Relaxed structures from a DFT study of F at the asymmetric 61.9° grain boundary (1 -5 5)/(-7 -1 1) (Σ17) in fluorite CoSi2

They can include metastable forms and reference structures, such as a clean host or a free molecule. Learned potentials proposed many of the starting structures, and made any amorphous part.

A form of the boundary (Co78F8Si156), relaxed in r2SCAN:
242
Lattice="7.5173 0 0.0015 1.8793 13.4211 0.0125 -3.7593 5.2438 30.4502" pbc="T T T"
Si 3.761 1.319 0.183
Si 7.519 1.329 0.19
Co 1.891 2.667 0.368
Co 5.631 2.661 0.379
Si 3.763 4.005 0.598
Si 7.518 3.982 0.561
Si 3.759 6.579 0.914
Si 7.52 6.571 0.904
Co 5.643 7.862 1.138
Co 1.878 7.862 1.153
Si 3.761 9.198 1.281
Si 7.518 9.208 1.349
Si 3.764 11.809 1.653
Si 7.518 11.809 1.66
Co 1.884 13.137 1.88
Co 5.638 13.147 1.892
Si 1.881 1.082 2.018
Si 5.639 1.08 1.996
Si 1.898 3.761 2.391
Si 5.631 3.756 2.407
Co 7.526 5.041 2.61
Co 3.762 5.115 2.699
Si 1.879 6.381 2.931
Si 5.648 6.379 2.925
Si 1.874 8.872 3.129
Si 5.646 8.87 3.12
Co 3.76 10.244 3.272
Co 7.519 10.246 3.416
Si 1.839 11.523 3.406
Si 5.682 11.528 3.408
Si -0.025 1.018 3.692
Si 3.791 1.024 3.711
Co 1.866 2.222 4.031
Co 5.655 2.193 4.046
Si 3.765 3.479 4.331
Si -0.003 3.516 4.385
Si 7.525 6.056 4.576
Si 3.758 6.154 4.761
Co 5.422 10.004 5.042
F 3.764 12.998 4.996
Co 2.103 9.999 5.052
Co 1.769 7.503 5.163
Co 5.756 7.498 5.158
Si 7.517 9.357 5.515
Si 3.76 11.418 5.493
Si 3.763 8.498 5.955
Si 1.832 3.23 6.123
Si 5.677 3.211 6.111
F 7.518 12.409 6.213
Co 3.762 4.462 6.317
Co -0.013 4.681 6.381
F 1.872 14.036 6.501
F 5.645 14.046 6.501
Si 2.006 5.734 6.638
Si 5.502 5.733 6.63
Si 7.509 7.159 6.795
Si 5.76 10.013 7.243
Si 1.735 9.978 7.255
Si 7.519 11.728 7.67
Co 5.485 7.815 7.842
Si 3.755 11.901 7.767
Co 1.969 7.759 7.907
Si 2.122 13.724 8.073
Si 5.39 13.729 8.071
Si 5.641 2.162 8.253
Si 1.876 2.223 8.359
Si 0.057 4.06 8.532
Si 3.71 4.051 8.531
Co 1.844 11.629 8.858
Co 5.67 11.635 8.858
Si 5.599 5.928 9.142
Si 1.921 5.784 9.186
Si -0.001 7.631 9.323
Si 3.745 7.618 9.405
Co -0.034 1.932 9.566
Co 3.796 1.928 9.566
Si 1.888 9.425 9.731
Si 5.621 9.426 9.721
Co 5.638 3.717 9.979
Si 3.757 11.305 10.221
Si 7.515 11.332 10.24
Co -0.031 5.52 10.333
Co 3.798 5.481 10.405
Si 1.862 13.173 10.617
Si 5.654 13.177 10.616
Co -0.001 9.161 10.992
Co 3.754 9.181 11.035
Si 7.52 14.929 10.966
Si 3.755 15.022 10.955
Si 0.082 3.434 11.36
Si 3.674 3.41 11.377
Si 1.872 5.281 11.727
Si 5.653 5.365 11.784
Co 3.759 12.913 11.855
Co 7.515 12.888 11.901
Si 0.002 7.118 12.059
Si 3.762 7.118 12.07
Si 1.872 8.95 12.382
Si 5.641 8.956 12.379
Co 5.643 3.192 12.535
Co 1.871 3.155 12.662
Si 0.002 10.743 12.749
Si 3.76 10.776 12.757
Si 1.888 12.625 13.178
Si 5.626 12.63 13.18
Co 1.878 6.867 13.359
Co 5.644 6.9 13.398
Si 7.519 14.496 13.54
Si 3.76 14.468 13.561
Si -0.027 2.897 13.924
Si 3.78 2.903 13.922
Co 1.882 10.512 14.065
Co 5.638 10.515 14.066
Si 1.885 4.756 14.305
Si 5.641 4.759 14.285
Si 0.007 6.6 14.683
Si 3.755 6.605 14.68
Co 1.865 14.215 14.85
Co 5.655 14.22 14.853
Si 1.886 8.428 15.054
Si 5.64 8.447 15.077
Si 0.003 10.245 15.368
Si 3.757 10.264 15.39
Co -0.011 4.472 15.592
Co 3.778 4.477 15.595
Si 1.888 12.088 15.764
Si 5.636 12.092 15.762
Si 3.759 13.936 16.139
Si 0.002 13.933 16.159
Co 0.006 8.177 16.379
Co 3.762 8.18 16.38
Si 1.864 15.79 16.523
Si 5.67 15.795 16.521
Si -1.876 4.196 16.904
Si 1.883 4.224 16.884
Co 0 11.792 17.047
Co 3.765 11.826 17.085
Si 0.017 6.062 17.264
Si 3.756 6.067 17.266
Si 1.884 7.916 17.688
Si 5.642 7.949 17.696
Co 3.772 15.537 17.783
Co 0 15.5 17.91
Si 0.003 9.736 18.065
Si 3.772 9.742 18.063
Si 1.881 11.574 18.374
Si 5.641 11.574 18.386
Co -1.871 5.804 18.544
Co 1.885 5.779 18.59
Si -0.01 13.328 18.661
Si 3.771 13.411 18.718
Si 1.969 15.282 19.067
Si 5.562 15.258 19.085
Co 1.89 9.511 19.41
Si 1.889 3.67 19.489
Si -1.877 3.763 19.478
Co 5.645 9.531 19.453
Si -0.01 5.515 19.829
Si 3.782 5.519 19.828
Co 1.845 13.211 20.039
Co 5.675 13.172 20.112
Si -1.871 7.36 20.204
Si 1.887 7.387 20.224
Co 0.006 14.976 20.465
Si 0.023 9.266 20.723
Si 3.755 9.267 20.714
Co 1.848 16.765 20.879
Co 5.677 16.76 20.878
Si 1.898 11.074 21.04
Si 5.644 11.061 21.121
Si 0.045 12.764 21.303
Si 3.722 12.908 21.259
Co -0.026 7.058 21.587
Co 3.799 7.063 21.587
Si 1.933 14.641 21.913
Si 5.586 14.632 21.913
Si 3.768 16.47 22.085
Si 0.002 16.53 22.192
Si 0.253 4.963 22.374
Si 3.521 4.968 22.372
Co 3.674 10.933 22.537
Co 0.159 10.877 22.602
Si 1.888 6.792 22.678
Si -1.875 6.965 22.775
Si -0.116 8.679 23.201
Si 3.908 8.715 23.19
Si -1.865 11.533 23.649
Si 0.142 12.959 23.815
Si 3.637 12.958 23.807
F -0.001 4.647 23.944
F 3.772 4.656 23.944
Co 5.656 14.012 24.064
Co 1.881 14.23 24.127
F -1.875 6.283 24.232
Si -0.034 15.481 24.333
Si 3.812 15.462 24.322
Si 1.88 10.194 24.489
Si -1.873 9.336 24.929
Si 1.884 7.274 24.952
Co -0.112 11.194 25.286
Co 3.874 11.19 25.282
F 1.88 5.694 25.449
Co 0.222 8.689 25.403
Co 3.541 8.693 25.392
Si 1.885 12.538 25.683
Si -1.881 12.636 25.869
Si 1.879 15.214 26.114
Si 5.647 15.177 26.06
Co -0.012 16.499 26.398
Co 3.778 16.471 26.413
Si 1.852 17.668 26.733
Si 5.668 17.674 26.753
Si -0.038 7.164 27.037
Si 3.804 7.169 27.039
Co -1.875 8.447 27.029
Co 1.884 8.449 27.173
Si -0.003 9.822 27.324
Si 3.77 9.82 27.316
Si -0.005 12.313 27.519
Si 3.765 12.312 27.514
Co 1.881 13.577 27.746
Co -1.882 13.651 27.835
Si 0.013 14.936 28.037
Si 3.745 14.931 28.053
Si 0.004 17.612 28.449
Si 3.762 17.61 28.427
Co 0.006 5.545 28.553
Co 3.76 5.555 28.564
Si -1.874 6.883 28.784
Si 1.88 6.883 28.792
Si -1.875 9.484 29.095
Si 1.882 9.495 29.164
Co 0 10.83 29.307
Co 3.765 10.83 29.291
Si -1.877 12.122 29.541
Si 1.884 12.113 29.53
Si 1.881 14.687 29.846
Si -1.874 14.711 29.883
Co 0.012 16.031 30.065
Co 3.752 16.026 30.077
Si -1.875 17.364 30.255
Si 1.882 17.374 30.262

A form of the boundary (Co78F8Si156), relaxed in r2SCAN:
242
Lattice="7.5173 0 0.0001 1.8793 13.4211 0.0034 -3.7628 5.0838 30.5112" pbc="T T T"
Si 3.762 1.319 0.185
Si 7.518 1.328 0.192
Co 1.891 2.662 0.386
Co 5.63 2.665 0.377
Si 3.761 4.006 0.609
Si 7.519 3.98 0.567
Si 3.759 6.577 0.925
Si 7.52 6.56 0.912
Co 1.873 7.86 1.148
Co 5.648 7.857 1.132
Si 3.762 9.187 1.267
Si 7.517 9.214 1.319
Si 7.518 11.809 1.645
Si 3.764 11.805 1.661
Co 1.881 13.143 1.877
Co 5.642 13.149 1.886
Si 1.883 1.076 2.03
Si 5.639 1.087 2
Si 1.901 3.749 2.412
Si 5.628 3.736 2.421
Co 7.524 5.026 2.622
Co 3.763 5.106 2.715
Si 1.87 6.366 2.92
Si 5.655 6.365 2.917
Si 1.858 8.87 3.113
Si 5.66 8.868 3.103
Co 3.758 10.186 3.293
Co 7.517 10.246 3.393
Si 1.853 11.532 3.396
Si 5.664 11.535 3.398
Si -0.028 1.002 3.704
Si 3.796 1.005 3.721
Co 1.872 2.206 4.054
Co 5.652 2.178 4.07
Si -0.001 3.492 4.398
Si 3.765 3.469 4.352
Si 7.521 6.025 4.598
Si 3.76 6.123 4.782
Co 2.015 10.037 5.046
Co 5.502 10.037 5.038
F 3.76 12.961 5.011
Si 3.76 8.632 5.062
Co 1.735 7.506 5.168
Co 5.784 7.502 5.167
Si 7.515 9.318 5.505
Si 3.758 11.376 5.491
Si 5.676 3.19 6.141
Si 1.836 3.21 6.154
F 7.517 12.345 6.268
Co 3.765 4.459 6.351
Co -0.01 4.638 6.395
F 1.872 13.953 6.525
F 5.64 13.962 6.524
Si 5.513 5.73 6.645
Si 2.004 5.733 6.653
Si 0 7.11 6.839
Si 1.762 9.854 7.27
Si 5.745 9.89 7.26
Si 7.518 11.576 7.679
Si 3.754 11.771 7.782
Co 1.88 7.663 8.025
Co 5.602 7.712 7.969
Si 2.14 13.624 8.089
Si 5.369 13.63 8.086
Si 5.637 2.091 8.266
Si 1.871 2.14 8.371
Si 0.051 3.978 8.549
Si 3.704 3.977 8.556
Co 1.849 11.528 8.885
Co 5.662 11.538 8.886
Si 1.907 5.695 9.243
Si 5.598 5.834 9.208
Si -0.01 7.543 9.404
Si 3.744 7.543 9.414
Co -0.04 1.841 9.577
Co 3.791 1.843 9.574
Si 1.879 9.336 9.78
Si 5.624 9.341 9.771
Co 5.634 3.629 10.007
Si 3.754 11.211 10.25
Si 7.513 11.24 10.261
Co -0.036 5.409 10.39
Co 3.79 5.383 10.445
Si 1.858 13.081 10.632
Si 5.65 13.087 10.631
Si 7.515 14.838 10.979
Si 3.751 14.933 10.973
Co -0.005 9.085 11.061
Co 3.75 9.095 11.079
Si 0.079 3.327 11.39
Si 3.669 3.311 11.403
Si 1.869 5.184 11.769
Si 5.643 5.269 11.823
Co 3.755 12.827 11.877
Co 7.511 12.803 11.92
Si -0.003 7.027 12.093
Si 3.756 7.028 12.094
Si 1.872 8.865 12.426
Si 5.633 8.87 12.422
Co 5.638 3.093 12.562
Co 1.869 3.056 12.694
Si -0.002 10.666 12.793
Si 3.755 10.693 12.792
Si 1.883 12.538 13.204
Si 5.624 12.542 13.205
Co 1.874 6.775 13.392
Co 5.637 6.808 13.43
Si 3.756 14.372 13.59
Si 7.515 14.403 13.568
Si -0.032 2.807 13.956
Si 3.777 2.811 13.953
Co 1.88 10.43 14.106
Co 5.632 10.431 14.105
Si 1.879 4.663 14.338
Si 5.636 4.665 14.316
Si 0.003 6.508 14.714
Si 3.75 6.511 14.709
Co 1.86 14.126 14.882
Co 5.651 14.13 14.884
Si 1.881 8.339 15.084
Si 5.635 8.357 15.107
Si -0.001 10.155 15.403
Si 3.754 10.174 15.426
Co -0.017 4.383 15.626
Co 3.774 4.387 15.628
Si 1.885 12.002 15.801
Si 5.631 12.005 15.796
Si -0.002 13.847 16.194
Si 3.755 13.85 16.172
Co 0.002 8.081 16.405
Co 3.754 8.083 16.403
Si 1.857 15.701 16.556
Si 5.666 15.706 16.554
Si -1.881 4.11 16.942
Si 1.878 4.141 16.92
Co -0.003 11.705 17.08
Co 3.76 11.738 17.118
Si 0.011 5.971 17.304
Si 3.751 5.975 17.306
Si 1.879 7.82 17.718
Si 5.636 7.846 17.717
Co 3.765 15.457 17.816
Co -0.004 15.42 17.948
Si 0.001 9.643 18.088
Si 3.763 9.648 18.084
Si 1.878 11.484 18.416
Si 5.637 11.486 18.417
Co -1.877 5.71 18.59
Co 1.879 5.686 18.633
Si -0.009 13.244 18.687
Si 3.765 13.328 18.741
Si 1.965 15.201 19.107
Si 5.555 15.186 19.12
Co 1.884 9.418 19.43
Co 5.639 9.427 19.449
Si 1.883 3.58 19.537
Si -1.881 3.675 19.531
Si -0.016 5.425 19.879
Si 3.776 5.432 19.878
Co 1.844 13.13 20.065
Co 5.67 13.104 20.12
Si -1.879 7.273 20.249
Si 1.88 7.301 20.26
Co 0 14.883 20.503
Si 0.01 9.171 20.739
Si 3.755 9.177 20.73
Co 1.843 16.67 20.936
Co 5.674 16.672 20.933
Si 1.89 10.97 21.096
Si 5.645 10.97 21.106
Si 0.036 12.679 21.302
Si 3.727 12.818 21.267
Co -0.028 6.974 21.624
Co 3.785 6.985 21.624
Si 1.93 14.536 21.954
Si 5.583 14.535 21.961
Si 3.763 16.372 22.139
Si -0.003 16.421 22.244
Si 0.265 4.882 22.424
Si 3.494 4.889 22.421
Co 0.032 10.8 22.541
Co 3.754 10.849 22.485
Si 1.88 6.742 22.728
Si -1.884 6.937 22.831
Si 3.872 8.658 23.24
Si -0.111 8.622 23.25
Si 5.635 11.403 23.671
Si 0.121 12.782 23.865
Si 3.63 12.78 23.857
F -0.006 4.551 23.986
F 3.763 4.56 23.985
Co 5.644 13.875 24.115
F -1.883 6.167 24.242
Co 1.869 14.054 24.159
Si -0.042 15.323 24.369
Si 3.798 15.302 24.356
Si 1.876 7.137 25.019
Si -1.881 9.195 25.005
Co -0.15 11.01 25.343
Co 3.899 11.007 25.341
Si 1.874 9.881 25.448
F 1.874 5.551 25.499
Co 0.132 8.476 25.471
Co 3.619 8.476 25.464
Si 1.874 12.39 25.728
Si -1.887 12.488 25.912
Si 5.635 15.021 26.112
Si 1.869 15.043 26.157
Co -0.017 16.335 26.44
Co 3.762 16.307 26.456
Si 1.838 17.508 26.789
Si 5.662 17.51 26.806
Si -0.03 6.977 27.111
Si 3.781 6.98 27.114
Co -1.883 8.267 27.117
Co 1.876 8.327 27.217
Si -0.025 9.644 27.406
Si 3.776 9.643 27.397
Si -0.021 12.148 27.593
Si 3.764 12.147 27.59
Co 1.872 13.406 27.795
Co -1.89 13.486 27.888
Si 0.006 14.776 28.089
Si 3.734 14.764 28.097
Si -0.005 17.426 28.51
Si 3.751 17.437 28.48
Co -0.008 5.364 28.624
Co 3.753 5.37 28.632
Si 1.87 6.708 28.849
Si -1.884 6.703 28.865
Si -1.883 9.298 29.191
Si 1.872 9.325 29.242
Co -0.014 10.655 29.378
Co 3.761 10.653 29.362
Si 1.875 11.936 29.585
Si -1.886 11.952 29.598
Si -1.885 14.533 29.942
Si 1.874 14.507 29.901
Co 0.004 15.848 30.132
Co 3.743 15.85 30.124
Si -1.884 17.184 30.318
Si 1.872 17.194 30.325

A form of the boundary (Co78F8Si156), relaxed in r2SCAN:
242
Lattice="7.5173 0 0.002 1.8793 13.4211 0.0079 -3.7712 5.0307 30.5265" pbc="T T T"
Si 3.76 1.327 0.188
Si 7.521 1.333 0.192
Co 1.886 2.668 0.386
Co 5.635 2.663 0.402
Si 3.761 3.999 0.61
Si 7.518 3.989 0.575
Si 3.76 6.567 0.927
Si 7.518 6.575 0.905
Co 5.633 7.865 1.134
Co 1.888 7.857 1.154
Si 3.76 9.207 1.295
Si 7.52 9.196 1.273
Si 3.763 11.803 1.631
Si 7.521 11.827 1.646
Co 1.89 13.148 1.869
Co 5.634 13.151 1.876
Si 1.882 1.089 2.008
Si 5.639 1.063 2.033
Si 1.889 3.73 2.434
Si 5.64 3.757 2.42
Co 7.526 5.054 2.627
Co 3.762 5.08 2.705
Si 1.897 6.362 2.93
Si 5.63 6.365 2.916
Si 1.873 8.87 3.114
Si 5.646 8.869 3.103
Co 7.519 10.245 3.294
Co 3.759 10.212 3.358
Si 1.937 11.55 3.408
Si 5.582 11.551 3.409
Si 0.034 0.986 3.717
Si 3.731 0.992 3.725
Co 5.657 2.197 4.046
Co 1.869 2.165 4.087
Si 3.758 3.459 4.349
Si 0.009 3.492 4.383
Si 7.525 6.04 4.597
Si 3.755 6.111 4.789
Si 7.518 8.749 4.956
Co 5.695 10.04 5.05
Co 1.829 10.04 5.057
F 7.515 12.939 5.064
Co 1.843 7.464 5.182
Co 5.678 7.451 5.167
Si 3.765 8.81 5.193
Si 7.517 11.333 5.493
Si 5.696 3.207 6.129
Si 1.817 3.165 6.164
F 3.749 12.29 6.232
Co 3.758 4.401 6.363
Co -0.007 4.654 6.386
F 1.955 13.934 6.56
F 5.553 13.943 6.553
Si 2.03 5.702 6.667
Si 5.481 5.705 6.661
Si 0.004 7.037 6.859
Si 2.031 9.796 7.272
Si 5.489 9.841 7.262
Si 3.748 11.545 7.655
Si 7.512 11.708 7.782
Co 1.868 7.634 8.04
Co 5.628 7.684 7.979
Si 1.58 13.572 8.092
Si 5.925 13.58 8.085
Si 5.637 2.07 8.248
Si 1.87 2.231 8.423
Si 0.077 3.978 8.557
Si 3.68 3.97 8.579
Co 1.913 11.494 8.899
Co 5.59 11.505 8.899
Si 5.601 5.817 9.229
Si 1.9 5.659 9.265
Si -0.008 7.517 9.424
Si 3.746 7.533 9.418
Co -0.032 1.818 9.581
Co 3.778 1.815 9.58
Si 1.878 9.31 9.787
Si 5.625 9.315 9.777
Co 5.635 3.607 10.001
Si 3.752 11.217 10.272
Si 7.51 11.182 10.253
Co -0.045 5.391 10.413
Co 3.794 5.374 10.456
Si 1.891 13.066 10.627
Si 5.618 13.071 10.625
Si 7.511 14.821 10.988
Si 3.751 14.908 10.963
Co -0.006 9.063 11.064
Co 3.751 9.073 11.101
Si 0.075 3.305 11.393
Si 3.675 3.294 11.404
Si 1.868 5.165 11.775
Si 5.641 5.246 11.835
Co 3.756 12.82 11.9
Co 7.512 12.769 11.899
Si -0.005 7.006 12.104
Si 3.757 7.005 12.108
Si 1.869 8.842 12.429
Si 5.635 8.848 12.429
Co 5.637 3.067 12.57
Co 1.872 3.037 12.694
Si -0.003 10.646 12.8
Si 3.756 10.672 12.8
Si 1.876 12.518 13.208
Si 5.632 12.52 13.209
Co 1.874 6.753 13.403
Co 5.637 6.788 13.444
Si 3.757 14.36 13.603
Si 7.514 14.371 13.567
Si -0.028 2.786 13.96
Si 3.777 2.787 13.961
Co 1.88 10.408 14.108
Co 5.632 10.411 14.113
Si 1.878 4.639 14.347
Si 5.635 4.641 14.324
Si 0.002 6.486 14.722
Si 3.75 6.487 14.721
Co 1.858 14.106 14.887
Co 5.655 14.106 14.892
Si 1.881 8.319 15.092
Si 5.633 8.338 15.115
Si 0.001 10.131 15.407
Si 3.752 10.149 15.431
Co -0.021 4.363 15.631
Co 3.776 4.362 15.635
Si 1.884 11.981 15.801
Si 5.632 11.982 15.801
Si -0.001 13.827 16.199
Si 3.755 13.83 16.176
Co 0.001 8.058 16.409
Co 3.754 8.06 16.415
Si 1.857 15.682 16.562
Si 5.661 15.682 16.563
Si 1.876 4.108 16.919
Si -1.881 4.098 16.956
Co -0.004 11.68 17.079
Co 3.76 11.716 17.119
Si 0.001 5.948 17.314
Si 3.758 5.951 17.314
Si 1.877 7.796 17.723
Si 5.637 7.823 17.722
Co 3.762 15.431 17.828
Co -0.003 15.402 17.953
Si -0.002 9.62 18.094
Si 3.765 9.626 18.093
Si 1.877 11.463 18.415
Si 5.638 11.462 18.419
Co 1.877 5.649 18.623
Co -1.878 5.7 18.624
Si -0.008 13.223 18.688
Si 3.766 13.304 18.748
Si 1.958 15.175 19.118
Si 5.558 15.163 19.129
Co 1.883 9.396 19.422
Si -1.878 3.647 19.535
Co 5.64 9.406 19.458
Si 1.883 3.56 19.56
Si 0.015 5.398 19.898
Si 3.743 5.403 19.896
Co 1.84 13.095 20.067
Co 5.679 13.077 20.11
Si -1.876 7.286 20.27
Si 1.882 7.251 20.251
Co -0.002 14.861 20.522
Si 0.009 9.154 20.746
Si 3.756 9.158 20.736
Co 1.856 16.654 20.943
Co 5.665 16.651 20.942
Si 1.888 10.936 21.104
Si 5.642 10.952 21.099
Si 0.033 12.652 21.294
Si 3.734 12.809 21.258
Co 0.044 6.963 21.624
Co 3.721 6.975 21.624
Si 1.954 14.499 21.944
Si 5.556 14.491 21.966
Si 3.763 16.237 22.099
Si -0.003 16.398 22.275
Si -0.291 4.888 22.438
Si 4.053 4.896 22.43
Co 0.006 10.785 22.543
Co 3.766 10.835 22.483
Si -1.878 6.76 22.741
Si 1.886 6.923 22.868
Si 0.144 8.627 23.26
Si 3.603 8.672 23.25
Si 5.63 11.431 23.664
Si 0.152 12.763 23.862
Si 3.604 12.766 23.856
F 0.081 4.525 23.97
F 3.679 4.535 23.962
Co 5.641 13.814 24.136
Co 1.875 14.067 24.16
F 1.885 6.179 24.291
Si -0.062 15.262 24.394
Si 3.817 15.303 24.358
Si -1.883 7.135 25.03
Si 1.868 9.659 25.33
Co 3.79 11.004 25.341
Co -0.045 11.018 25.356
F -1.882 5.53 25.459
Co -0.061 8.429 25.473
Co 3.804 8.428 25.465
Si -1.885 9.72 25.567
Si 1.878 12.358 25.734
Si -1.892 12.429 25.926
Si 5.624 14.977 26.14
Si 1.875 15.009 26.173
Co 3.764 16.304 26.435
Co -0.024 16.271 26.477
Si 1.902 17.477 26.797
Si 5.6 17.483 26.806
Si 0.052 6.917 27.114
Si 3.697 6.918 27.115
Co -1.885 8.224 27.228
Co 1.874 8.256 27.165
Si -0.013 9.599 27.42
Si 3.76 9.598 27.409
Si 0.004 12.104 27.607
Si 3.736 12.106 27.592
Co 1.872 13.388 27.818
Co -1.892 13.415 27.896
Si -0.006 14.711 28.103
Si 3.744 14.738 28.089
Si -0.005 17.405 28.49
Si 3.751 17.38 28.515
Co -0.001 5.317 28.647
Co 3.744 5.32 28.654
Si -1.887 6.642 28.877
Si 1.871 6.666 28.891
Si -1.886 9.272 29.249
Si 1.874 9.262 29.228
Co 0 10.603 29.389
Co 3.746 10.611 29.369
Si -1.885 11.893 29.618
Si 1.873 11.901 29.596
Si -1.884 14.479 29.948
Si 1.873 14.47 29.912
Co -0.002 15.806 30.121
Co 3.748 15.801 30.137
Si -1.887 17.135 30.33
Si 1.874 17.142 30.335
